Relaxed structures from a DFT study of these cases:
- Ru in place of one Mo atom in the top plane of the Mo(100) surface
- Ru in place of one Mo atom 1.4 Å below the Mo(100) surface
- Ru in place of one Mo atom 3.0 Å below the Mo(100) surface
- Ru in place of one Mo atom 4.6 Å below the Mo(100) surface

They can include metastable forms, forms that only their symmetry keeps from distorting, and reference structures, such as a clean host or a free molecule. Many lattices were held, and may come from another functional. Learned potentials proposed many of the starting structures, and made any amorphous part.

A slab (55 Mo and 1 Ru atoms), relaxed in rev-vdW-DF2 with the first 16 atoms held:
56
Lattice="8.9059 0 0 0 8.9059 0 0 0 22.9" pbc="T T F"
Mo 2.227 0 5.5
Mo 6.679 0 5.5
Mo 0 2.227 5.5
Mo 4.453 2.227 5.5
Mo 2.227 4.453 5.5
Mo 6.679 4.453 5.5
Mo 0 6.679 5.5
Mo 4.453 6.679 5.5
Mo 0 0 7.074
Mo 4.453 0 7.074
Mo 2.227 2.227 7.074
Mo 6.679 2.227 7.074
Mo 0 4.453 7.074
Mo 4.453 4.453 7.074
Mo 2.227 6.679 7.074
Mo 6.679 6.679 7.074
Mo 2.226 0.001 8.618
Mo 6.68 0.001 8.617
Mo 0 2.226 8.614
Mo 4.453 2.227 8.614
Mo 2.226 4.452 8.618
Mo 6.68 4.452 8.617
Mo 0 6.679 8.615
Mo 4.453 6.679 8.625
Mo 0 0 10.217
Mo 2.227 2.226 10.216
Mo 6.679 2.227 10.218
Mo 0 4.453 10.217
Mo 4.453 4.456 10.219
Mo 2.229 6.679 10.219
Mo 6.677 6.679 10.22
Mo 4.453 8.903 10.219
Mo 4.452 2.227 11.746
Mo 0 6.68 11.748
Mo 2.225 0.001 11.764
Mo 6.681 0.002 11.764
Mo 0 2.227 11.759
Mo 2.225 4.452 11.764
Mo 6.681 4.451 11.764
Mo 4.452 6.68 11.776
Mo -0.001 0.007 13.394
Mo 4.453 0.027 13.38
Mo 2.221 2.227 13.393
Mo 6.686 2.227 13.395
Mo -0.001 4.447 13.395
Mo 4.453 4.427 13.38
Mo 2.2 6.679 13.381
Mo 6.706 6.679 13.382
Ru 4.453 6.68 14.684
Mo 0.001 2.227 14.769
Mo 4.453 2.229 14.761
Mo 2.271 4.495 14.763
Mo 6.635 4.495 14.765
Mo 8.903 6.685 14.762
Mo 2.274 8.86 14.764
Mo 6.634 8.86 14.765

A slab (55 Mo and 1 Ru atoms), relaxed in rev-vdW-DF2 with the first 16 atoms held:
56
Lattice="8.9059 0 0 0 8.9059 0 0 0 22.9" pbc="T T F"
Mo 2.227 0 5.5
Mo 6.679 0 5.5
Mo 0 2.227 5.5
Mo 4.453 2.227 5.5
Mo 2.227 4.453 5.5
Mo 6.679 4.453 5.5
Mo 0 6.679 5.5
Mo 4.453 6.679 5.5
Mo 0 0 7.074
Mo 4.453 0 7.074
Mo 2.227 2.227 7.074
Mo 6.679 2.227 7.074
Mo 0 4.453 7.074
Mo 4.453 4.453 7.074
Mo 2.227 6.679 7.074
Mo 6.679 6.679 7.074
Mo 2.226 0.005 8.627
Mo 6.679 0.002 8.626
Mo 0.001 2.226 8.627
Mo 4.452 2.226 8.627
Mo 2.226 4.452 8.619
Mo 6.679 4.453 8.621
Mo 0 6.68 8.621
Mo 4.453 6.68 8.621
Mo 0.002 0.002 10.211
Mo 4.451 0.002 10.211
Mo 2.226 2.229 10.239
Mo 6.679 2.226 10.208
Mo 0.005 4.45 10.21
Mo 4.448 4.45 10.21
Mo 2.227 6.687 10.203
Mo 6.679 6.678 10.205
Mo 2.227 0.008 11.785
Mo 6.679 0.002 11.779
Mo 0.004 2.217 11.782
Mo 4.448 2.217 11.782
Mo 2.226 4.481 11.751
Mo 6.679 4.452 11.77
Mo 4.458 6.675 11.768
Mo 8.901 6.675 11.768
Mo 6.679 2.26 13.362
Ru 2.226 2.396 13.419
Mo 0.012 4.43 13.363
Mo 4.441 4.431 13.363
Mo 2.226 6.712 13.356
Mo 6.679 6.686 13.361
Mo 4.456 8.867 13.354
Mo 8.903 8.867 13.354
Mo 6.68 0.24 14.8
Mo 2.227 0.263 14.752
Mo 0.003 1.99 14.784
Mo 4.449 1.99 14.783
Mo 2.226 4.72 14.811
Mo 6.68 4.651 14.799
Mo 0.004 6.466 14.8
Mo 4.447 6.467 14.8

A slab (55 Mo and 1 Ru atoms), relaxed in rev-vdW-DF2 with the first 16 atoms held:
56
Lattice="8.9059 0 0 0 8.9059 0 0 0 22.9" pbc="T T F"
Mo 2.227 0 5.5
Mo 6.679 0 5.5
Mo 0 2.227 5.5
Mo 4.453 2.227 5.5
Mo 2.227 4.453 5.5
Mo 6.679 4.453 5.5
Mo 0 6.679 5.5
Mo 4.453 6.679 5.5
Mo 0 0 7.074
Mo 4.453 0 7.074
Mo 2.227 2.227 7.074
Mo 6.679 2.227 7.074
Mo 0 4.453 7.074
Mo 4.453 4.453 7.074
Mo 2.227 6.679 7.074
Mo 6.679 6.679 7.074
Mo 2.227 0 8.62
Mo 6.682 0 8.615
Mo 4.456 2.23 8.618
Mo 8.902 2.23 8.622
Mo 2.225 4.453 8.611
Mo 6.681 4.453 8.643
Mo 4.456 6.676 8.618
Mo 8.902 6.677 8.622
Mo 4.457 0 10.207
Mo 8.902 0 10.209
Mo 2.228 2.231 10.209
Mo 6.681 2.22 10.205
Mo 0.009 4.452 10.208
Mo 4.449 4.453 10.208
Mo 2.227 6.675 10.209
Mo 6.681 6.685 10.204
Mo 2.231 0 11.766
Mo 6.684 0 11.767
Mo 4.46 2.241 11.763
Mo 8.891 2.242 11.774
Mo 2.23 4.453 11.76
Ru 6.68 4.455 11.793
Mo 4.46 6.664 11.763
Mo 8.892 6.665 11.774
Mo 4.476 0 13.349
Mo 0.021 0.001 13.359
Mo 2.214 2.233 13.364
Mo 6.645 2.213 13.367
Mo 0.059 4.454 13.381
Mo 4.457 4.453 13.386
Mo 2.216 6.674 13.365
Mo 6.645 6.695 13.367
Mo 2.443 0 14.794
Mo 6.909 0.004 14.806
Mo 4.273 2.191 14.788
Mo 8.673 2.24 14.792
Mo 2.419 4.452 14.791
Mo 6.883 4.455 14.754
Mo 4.277 6.708 14.787
Mo 8.676 6.667 14.79

A slab (55 Mo and 1 Ru atoms), relaxed in rev-vdW-DF2 with the first 16 atoms held:
56
Lattice="8.9059 0 0 0 8.9059 0 0 0 22.9" pbc="T T F"
Mo 2.227 0 5.5
Mo 6.679 0 5.5
Mo 0 2.227 5.5
Mo 4.453 2.227 5.5
Mo 2.227 4.453 5.5
Mo 6.679 4.453 5.5
Mo 0 6.679 5.5
Mo 4.453 6.679 5.5
Mo 0 0 7.074
Mo 4.453 0 7.074
Mo 2.227 2.227 7.074
Mo 6.679 2.227 7.074
Mo 0 4.453 7.074
Mo 4.453 4.453 7.074
Mo 2.227 6.679 7.074
Mo 6.679 6.679 7.074
Mo 2.239 0 8.606
Mo 6.67 0 8.605
Mo 4.452 2.226 8.624
Mo 8.905 2.236 8.605
Mo 2.227 4.453 8.624
Mo 6.682 4.453 8.623
Mo 4.452 6.68 8.624
Mo 8.905 6.67 8.605
Ru 0.001 0 10.186
Mo 4.454 0 10.204
Mo 2.206 2.207 10.203
Mo 6.7 2.205 10.203
Mo 0.001 4.453 10.208
Mo 4.455 4.453 10.207
Mo 2.206 6.699 10.203
Mo 6.7 6.7 10.203
Mo 2.241 0 11.782
Mo 6.673 0 11.786
Mo 4.451 2.224 11.769
Mo 8.903 2.24 11.782
Mo 2.228 4.453 11.767
Mo 6.687 4.453 11.769
Mo 4.451 6.681 11.769
Mo 8.903 6.666 11.782
Mo 0.023 0 13.32
Mo 4.48 0 13.367
Mo 2.207 2.227 13.353
Mo 6.657 2.232 13.357
Mo 0.027 4.453 13.377
Mo 4.474 4.453 13.362
Mo 2.206 6.679 13.353
Mo 6.657 6.674 13.357
Mo 2.431 0 14.788
Mo 6.921 0 14.798
Mo 4.242 2.218 14.794
Mo 8.694 2.2 14.794
Mo 2.437 4.452 14.793
Mo 6.893 4.453 14.798
Mo 4.242 6.688 14.794
Mo 8.693 6.707 14.794
